Relaxed structures from a DFT study of Sb on W's site at the 1/2⟨111⟩ 71° mixed dislocation in W (Im-3m)

They can include metastable forms and reference structures, such as a clean host or a free molecule. Learned potentials proposed many of the starting structures, and made any amorphous part.

The defect in the dipole's cell (SbW608), relaxed in PBEsol with the first 414 atoms held:
609
Lattice="37.532 0 -0.4553 1.2473 31.2353 0.4388 0 0 8.1959" pbc="T T T"
W 36.922 8.81 -0.157
W 33.022 10.916 -0.154
W 36.726 13.341 -0.213
W 25.342 1.913 -0.13
W 33.29 2.059 -0.055
W 29.279 4.149 -0.1
W 21.42 4.219 -0.142
W 37.208 4.397 -0.07
W 25.363 6.362 -0.116
W 33.159 6.452 -0.11
W 17.566 6.561 -0.118
W 29.231 8.595 -0.12
W 21.526 8.669 -0.101
W 25.385 10.83 -0.106
W 17.797 11.057 -0.054
W 21.614 13.177 -0.065
W 37.399 0.061 0.01
W 13.908 8.953 -0.039
W 6.756 9.249 0.12
W 10.371 11.446 0.058
W 6.653 13.708 0.131
W 2.994 11.273 0.212
W 22.564 31.059 0.244
W 3.523 6.744 0.343
W 3.838 2.419 0.469
W 7.911 0.322 0.568
W 7.907 4.784 0.565
W 15.943 0.062 0.672
W 20.04 2.066 0.737
W 11.978 2.424 0.666
W 35.546 11.012 0.735
W 27.98 1.911 0.811
W 24.043 4.155 0.781
W 31.907 4.207 0.823
W 16.131 4.413 0.751
W 27.957 6.356 0.797
W 20.171 6.474 0.792
W 35.771 6.537 0.798
W 12.288 6.76 0.789
W 24.091 8.611 0.802
W 31.803 8.641 0.783
W 16.423 8.842 0.838
W 27.934 10.818 0.79
W 20.313 10.959 0.836
W 35.968 2.169 0.872
W 12.826 11.303 0.92
W 16.62 13.393 0.892
W 16.709 17.959 0.935
W 9.076 9.259 1.008
W 9.16 13.718 0.997
W 12.926 15.843 0.955
W 9.161 18.182 1.005
W 5.337 20.39 1.029
W 12.977 20.359 0.983
W 16.852 22.491 0.982
W 9.16 22.655 1.008
W 13.052 24.835 1.013
W 5.264 24.85 1.003
W 17.036 26.93 1.043
W 9.16 27.111 1.008
W 5.193 29.272 0.968
W 13.122 29.267 1.047
W 5.451 11.428 1.072
W 1.678 13.475 1.123
W 5.385 15.907 1.051
W 1.912 8.925 1.174
W 2.36 4.516 1.311
W 6.277 6.861 1.318
W 2.561 0.18 1.399
W 6.558 2.53 1.437
W 10.575 0.283 1.526
W 14.682 2.297 1.61
W 10.719 4.663 1.593
W 22.698 1.971 1.667
W 30.627 1.967 1.747
W 26.66 4.128 1.707
W 18.784 4.309 1.671
W 34.549 4.293 1.742
W 22.768 6.404 1.702
W 30.556 6.389 1.712
W 14.949 6.658 1.708
W 26.66 8.584 1.707
W 18.968 8.748 1.732
W 34.368 8.715 1.682
W 30.483 10.849 1.685
W 22.843 10.88 1.731
W 11.452 9.096 1.848
W 15.3 11.17 1.795
W 19.111 13.28 1.779
W 15.421 15.735 1.838
W 7.911 11.514 1.931
W 11.654 13.638 1.864
W 7.902 15.95 1.929
W 11.69 18.141 1.892
W 15.507 20.279 1.878
W 7.886 20.421 1.924
W 4.017 22.598 1.932
W 11.729 22.629 1.912
W 15.649 24.765 1.923
W 7.863 24.883 1.917
W 3.912 27.032 1.891
W 11.777 27.084 1.933
W 7.839 29.327 1.903
W 4.376 9.074 2.019
W 4.16 13.613 1.998
W 4.102 18.114 1.963
W 15.78 29.173 1.978
W 19.877 31.177 2.043
W 0.517 11.131 2.072
W 0.861 6.637 2.158
W 35.952 31.177 2.249
W 5.245 0.282 2.342
W 1.129 2.289 2.257
W 5.096 4.655 2.27
W 9.261 2.533 2.429
W 13.256 0.18 2.469
W 17.369 2.176 2.541
W 9.531 6.867 2.54
W 36.726 13.341 2.519
W 25.342 1.913 2.602
W 29.279 4.149 2.632
W 21.42 4.219 2.59
W 13.451 4.529 2.555
W 25.363 6.362 2.616
W 33.159 6.452 2.622
W 17.566 6.561 2.614
W 29.231 8.595 2.612
W 21.526 8.669 2.631
W 36.922 8.81 2.575
W 25.385 10.83 2.626
W 33.022 10.916 2.578
W 37.399 0.061 2.742
W 33.29 2.059 2.677
W 37.208 4.397 2.662
W 13.908 8.953 2.693
W 17.797 11.057 2.678
W 21.614 13.177 2.667
W 14.137 13.515 2.74
W 17.91 15.619 2.723
W 10.371 11.446 2.79
W 10.42 15.925 2.807
W 14.206 18.062 2.78
W 6.628 18.173 2.849
W 18.023 20.182 2.768
W 10.435 20.409 2.82
W 6.588 22.644 2.835
W 14.294 22.57 2.815
W 18.254 24.677 2.832
W 2.66 24.786 2.824
W 10.456 24.877 2.831
W 6.541 27.09 2.815
W 2.529 29.18 2.769
W 10.478 29.326 2.844
W 6.756 9.249 2.852
W 2.994 11.273 2.944
W 6.653 13.708 2.863
W 2.88 15.809 2.904
W 2.798 20.323 2.869
W 14.401 27.02 2.856
W 18.451 29.062 2.905
W 22.564 31.059 2.976
W 3.523 6.744 3.075
W 3.838 2.419 3.201
W 7.911 0.322 3.3
W 7.907 4.784 3.297
W 15.943 0.062 3.404
W 11.978 2.424 3.398
W 27.98 1.911 3.543
W 20.04 2.066 3.469
W 24.043 4.155 3.513
W 16.131 4.413 3.483
W 27.957 6.356 3.529
W 20.171 6.474 3.524
W 35.771 6.537 3.53
W 12.288 6.76 3.521
W 24.091 8.611 3.534
W 31.803 8.641 3.515
W 27.934 10.818 3.522
W 35.546 11.012 3.467
W 35.968 2.169 3.604
W 31.907 4.207 3.555
W 16.423 8.842 3.57
W 20.313 10.959 3.568
W 16.62 13.393 3.624
W 9.076 9.259 3.741
W 12.826 11.303 3.652
W 9.16 13.718 3.729
W 12.926 15.843 3.687
W 16.709 17.959 3.667
W 9.161 18.182 3.737
W 12.977 20.359 3.715
W 16.852 22.491 3.714
W 9.16 22.655 3.74
W 13.052 24.835 3.745
W 5.264 24.85 3.735
W 9.16 27.111 3.74
W 5.193 29.272 3.7
W 5.451 11.428 3.804
W 5.385 15.907 3.783
W 5.337 20.39 3.761
W 17.036 26.93 3.775
W 13.122 29.267 3.779
W 1.912 8.925 3.906
W 1.678 13.475 3.855
W 2.36 4.516 4.043
W 6.277 6.861 4.05
W 2.561 0.18 4.131
W 6.558 2.53 4.169
W 10.576 0.283 4.258
W 14.682 2.297 4.342
W 10.719 4.663 4.325
W 22.698 1.971 4.399
W 26.66 4.128 4.439
W 18.784 4.309 4.403
W 22.768 6.404 4.434
W 30.556 6.389 4.444
W 14.949 6.658 4.44
W 26.66 8.584 4.439
W 34.368 8.715 4.414
W 30.483 10.849 4.417
W 30.627 1.967 4.479
W 34.549 4.293 4.474
W 18.968 8.748 4.464
W 22.843 10.88 4.463
W 15.3 11.17 4.526
W 19.111 13.28 4.511
W 11.452 9.096 4.58
W 11.655 13.638 4.596
W 15.421 15.735 4.57
W 11.69 18.141 4.624
W 15.507 20.279 4.61
W 11.729 22.629 4.644
W 7.863 24.883 4.649
W 3.912 27.032 4.623
W 7.839 29.327 4.635
W 7.911 11.514 4.663
W 4.16 13.613 4.73
W 7.902 15.95 4.661
W 4.102 18.114 4.695
W 7.886 20.421 4.656
W 4.017 22.598 4.664
W 15.649 24.765 4.655
W 11.777 27.084 4.665
W 15.78 29.173 4.71
W 4.376 9.074 4.751
W 0.517 11.131 4.804
W 19.877 31.177 4.775
W 0.861 6.637 4.89
W 1.129 2.289 4.989
W 5.096 4.655 5.002
W 35.952 31.177 4.981
W 5.245 0.282 5.074
W 13.256 0.18 5.201
W 9.261 2.533 5.161
W 25.342 1.913 5.334
W 17.369 2.176 5.273
W 21.42 4.219 5.322
W 13.451 4.529 5.287
W 25.363 6.362 5.348
W 17.566 6.561 5.346
W 9.53 6.866 5.272
W 29.231 8.595 5.344
W 36.922 8.81 5.307
W 33.022 10.916 5.31
W 36.726 13.341 5.251
W 33.29 2.059 5.409
W 29.279 4.149 5.364
W 37.207 4.397 5.394
W 33.159 6.452 5.354
W 21.526 8.669 5.363
W 13.908 8.953 5.425
W 25.385 10.83 5.358
W 17.797 11.057 5.41
W 21.614 13.177 5.399
W 37.399 0.061 5.474
W 10.371 11.446 5.522
W 14.137 13.515 5.472
W 17.91 15.619 5.455
W 10.42 15.925 5.539
W 14.206 18.062 5.511
W 18.023 20.182 5.5
W 14.294 22.57 5.547
W 6.541 27.09 5.547
W 2.529 29.18 5.501
W 6.756 9.249 5.584
W 6.653 13.708 5.595
W 2.88 15.809 5.636
W 6.628 18.173 5.581
W 2.798 20.323 5.601
W 10.435 20.409 5.552
W 6.588 22.644 5.567
W 18.254 24.677 5.564
W 2.66 24.786 5.556
W 10.456 24.877 5.563
W 14.401 27.02 5.588
W 18.451 29.062 5.637
W 10.478 29.326 5.576
W 2.994 11.273 5.676
W 22.564 31.059 5.708
W 3.523 6.744 5.807
W 3.838 2.419 5.933
W 7.911 0.322 6.032
W 7.907 4.784 6.029
W 15.943 0.062 6.136
W 11.978 2.424 6.13
W 20.04 2.066 6.201
W 24.043 4.155 6.245
W 16.131 4.413 6.215
W 31.803 8.641 6.246
W 35.546 11.012 6.199
W 27.98 1.911 6.275
W 35.968 2.169 6.336
W 31.907 4.207 6.287
W 27.957 6.356 6.261
W 20.171 6.474 6.256
W 35.771 6.537 6.262
W 12.288 6.76 6.253
W 24.091 8.611 6.266
W 16.423 8.842 6.302
W 27.934 10.818 6.254
W 20.313 10.959 6.3
W 12.826 11.303 6.384
W 16.62 13.393 6.356
W 12.926 15.843 6.419
W 16.709 17.959 6.399
W 12.977 20.359 6.447
W 16.852 22.491 6.446
W 5.193 29.272 6.432
W 9.076 9.26 6.472
W 5.451 11.428 6.536
W 9.16 13.718 6.46
W 5.385 15.907 6.515
W 9.161 18.182 6.469
W 5.337 20.39 6.493
W 9.16 22.655 6.472
W 13.052 24.835 6.477
W 5.264 24.85 6.467
W 17.036 26.93 6.507
W 9.16 27.111 6.472
W 13.122 29.267 6.511
W 1.912 8.925 6.638
W 1.678 13.475 6.587
W 2.36 4.516 6.775
W 6.277 6.861 6.782
W 2.561 0.18 6.863
W 6.558 2.53 6.901
W 10.575 0.283 6.99
W 22.698 1.971 7.132
W 14.682 2.297 7.074
W 18.784 4.309 7.135
W 10.719 4.663 7.057
W 34.368 8.715 7.146
W 30.483 10.849 7.149
W 30.627 1.967 7.211
W 26.66 4.128 7.171
W 34.549 4.293 7.206
W 22.768 6.404 7.166
W 30.556 6.389 7.176
W 14.949 6.658 7.172
W 26.66 8.584 7.171
W 18.968 8.748 7.196
W 22.843 10.88 7.195
W 19.111 13.28 7.243
W 11.452 9.096 7.312
W 15.3 11.17 7.259
W 11.654 13.638 7.328
W 15.421 15.735 7.302
W 15.507 20.279 7.342
W 7.911 11.514 7.395
W 7.902 15.95 7.393
W 4.102 18.114 7.427
W 11.69 18.141 7.356
W 7.886 20.421 7.388
W 4.017 22.598 7.396
W 11.729 22.629 7.376
W 15.649 24.765 7.387
W 7.863 24.883 7.381
W 3.912 27.032 7.355
W 11.777 27.084 7.397
W 15.78 29.173 7.442
W 7.839 29.327 7.367
W 4.376 9.074 7.483
W 0.517 11.131 7.536
W 4.16 13.613 7.462
W 19.877 31.177 7.507
W 0.861 6.637 7.622
W 1.129 2.289 7.721
W 5.096 4.655 7.734
W 35.952 31.177 7.713
W 5.245 0.282 7.806
W 13.256 0.18 7.933
W 9.261 2.532 7.893
W 17.369 2.176 8.005
W 13.451 4.529 8.019
W 9.531 6.866 8.004
W 14.137 13.515 8.204
W 17.91 15.619 8.187
W 14.206 18.062 8.244
W 18.023 20.182 8.232
W 2.529 29.18 8.234
W 10.42 15.925 8.271
W 6.628 18.173 8.313
W 2.798 20.323 8.333
W 10.435 20.409 8.284
W 6.588 22.644 8.299
W 14.294 22.57 8.279
W 18.254 24.677 8.296
W 2.66 24.786 8.288
W 10.456 24.877 8.295
W 14.401 27.02 8.32
W 6.541 27.09 8.279
W 10.478 29.326 8.308
W 2.88 15.809 8.368
W 18.451 29.062 8.369
W 29.192 13.065 -0.135
W 26.221 24.382 0.171
W 22.365 26.712 0.159
W 26.554 28.71 0.283
W 30.726 26.589 0.437
W 30.574 30.958 0.37
W 34.692 28.95 0.456
W 35.31 20.103 0.648
W 34.961 24.602 0.559
W 35.434 15.552 0.69
W 31.663 17.62 0.725
W 31.517 22.139 0.737
W 24.129 13.096 0.822
W 31.718 13.124 0.751
W 27.918 15.286 0.786
W 24.166 17.601 0.848
W 27.903 19.699 0.785
W 20.399 15.503 0.875
W 20.519 20.069 0.918
W 24.369 22.141 0.866
W 1.455 22.523 1.033
W 20.87 24.58 1.004
W 1.271 26.945 0.972
W 1.592 18.017 1.08
W 25.089 26.583 1.122
W 21.136 28.943 1.103
W 25.244 30.959 1.188
W 29.26 28.712 1.274
W 33.259 31.06 1.314
W 29.552 24.4 1.397
W 33.458 26.721 1.402
W 37.384 29.07 1.387
W 37.81 20.225 1.527
W 37.582 24.702 1.462
W 34.23 13.22 1.636
W 37.922 15.684 1.57
W 34.145 17.759 1.595
W 33.933 22.306 1.555
W 26.658 13.055 1.709
W 30.437 15.329 1.665
W 26.662 17.519 1.716
W 30.369 19.806 1.652
W 26.756 21.976 1.699
W 22.893 15.395 1.758
W 19.2 17.845 1.821
W 22.994 19.936 1.791
W 19.397 22.396 1.875
W 23.524 24.48 1.926
W 19.688 26.826 1.963
W 23.84 28.817 2.048
W 27.908 26.455 2.139
W 27.907 30.918 2.144
W 31.985 28.825 2.24
W 36.145 26.841 2.331
W 36.443 22.427 2.425
W 32.297 24.492 2.37
W 32.94 15.428 2.544
W 36.628 17.895 2.476
W 32.838 19.955 2.516
W 29.192 13.066 2.598
W 25.399 15.31 2.641
W 29.167 17.521 2.588
W 21.684 17.722 2.704
W 25.448 19.795 2.651
W 29.077 21.991 2.659
W 21.911 22.285 2.749
W 26.289 24.37 2.898
W 22.367 26.711 2.89
W 26.557 28.71 3.016
W 30.574 30.959 3.102
W 30.726 26.593 3.166
W 34.693 28.95 3.186
W 34.96 24.601 3.291
W 35.434 15.552 3.422
W 35.308 20.106 3.379
W 31.466 22.155 3.447
W 31.718 13.123 3.483
W 27.917 15.288 3.516
W 31.658 17.629 3.451
W 27.907 19.714 3.513
W 24.13 13.098 3.554
W 20.399 15.504 3.607
W 24.167 17.598 3.578
W 20.518 20.068 3.649
W 24.377 22.142 3.588
W 20.87 24.582 3.736
W 1.27 26.945 3.704
W 1.592 18.017 3.812
W 1.452 22.523 3.766
W 25.102 26.575 3.85
W 21.137 28.943 3.835
W 25.244 30.958 3.919
W 29.262 28.713 4.005
W 33.259 31.06 4.047
W 29.537 24.408 4.1
W 33.458 26.724 4.133
W 37.383 29.07 4.119
W 37.582 24.703 4.196
W 37.921 15.683 4.302
W 34.141 17.759 4.329
W 37.81 20.224 4.26
W 33.91 22.31 4.287
W 26.659 13.055 4.442
W 34.23 13.22 4.368
W 30.438 15.33 4.399
W 30.373 19.803 4.383
W 26.74 21.964 4.435
W 22.892 15.394 4.491
W 26.662 17.524 4.451
W 22.992 19.936 4.522
W 19.2 17.845 4.553
W 19.396 22.396 4.606
W 23.532 24.478 4.652
W 19.689 26.826 4.694
W 23.84 28.816 4.778
W 27.904 26.466 4.874
W 27.908 30.918 4.877
W 31.988 28.83 4.971
W 32.301 24.498 5.099
W 36.144 26.841 5.063
W 36.628 17.894 5.206
W 32.833 19.96 5.242
W 36.434 22.427 5.155
W 29.192 13.066 5.329
W 32.942 15.426 5.274
W 29.166 17.523 5.315
W 29.066 22.005 5.314
W 25.401 15.313 5.371
W 21.682 17.723 5.435
W 25.442 19.784 5.381
W 21.902 22.285 5.478
W 26.302 24.368 5.637
W 22.367 26.71 5.621
W 26.555 28.71 5.746
W 30.575 30.96 5.834
W 30.733 26.602 5.898
W 34.692 28.95 5.92
W 34.958 24.602 6.023
W 35.306 20.105 6.111
W 31.718 13.122 6.216
W 27.918 15.286 6.249
W 35.434 15.552 6.154
W 31.66 17.624 6.187
W 27.914 19.716 6.239
W 31.445 22.157 6.165
W 24.13 13.098 6.286
W 20.399 15.503 6.34
W 24.163 17.598 6.311
W 24.345 22.141 6.318
W 20.517 20.068 6.381
W 1.271 26.946 6.437
W 1.592 18.017 6.544
W 1.454 22.524 6.498
W 20.868 24.582 6.469
W 25.095 26.581 6.575
W 21.137 28.943 6.567
W 29.258 28.712 6.738
W 25.243 30.958 6.652
W 29.52 24.454 6.781
W 33.261 31.062 6.78
W 37.582 24.701 6.927
W 33.458 26.722 6.867
W 37.384 29.071 6.851
W 37.921 15.684 7.034
W 37.808 20.225 6.99
W 33.916 22.311 7.013
W 34.23 13.219 7.1
W 30.437 15.329 7.128
W 34.143 17.76 7.059
W 30.374 19.796 7.109
W 26.691 21.958 7.144
W 26.659 13.056 7.174
W 22.894 15.394 7.222
W 26.657 17.515 7.179
W 19.2 17.845 7.285
W 22.99 19.934 7.255
W 19.395 22.396 7.34
W 23.526 24.481 7.385
W 19.688 26.827 7.426
W 23.839 28.817 7.511
W 27.89 26.465 7.613
W 27.907 30.919 7.608
W 31.983 28.824 7.706
W 32.298 24.493 7.832
W 36.145 26.842 7.794
W 36.629 17.895 7.938
W 36.433 22.428 7.886
W 32.94 15.429 8.006
W 29.167 17.522 8.048
W 32.834 19.956 7.974
W 25.4 15.314 8.105
W 25.443 19.788 8.111
Sb 29.059 22.098 8.101
W 21.682 17.722 8.169
W 21.912 22.286 8.215
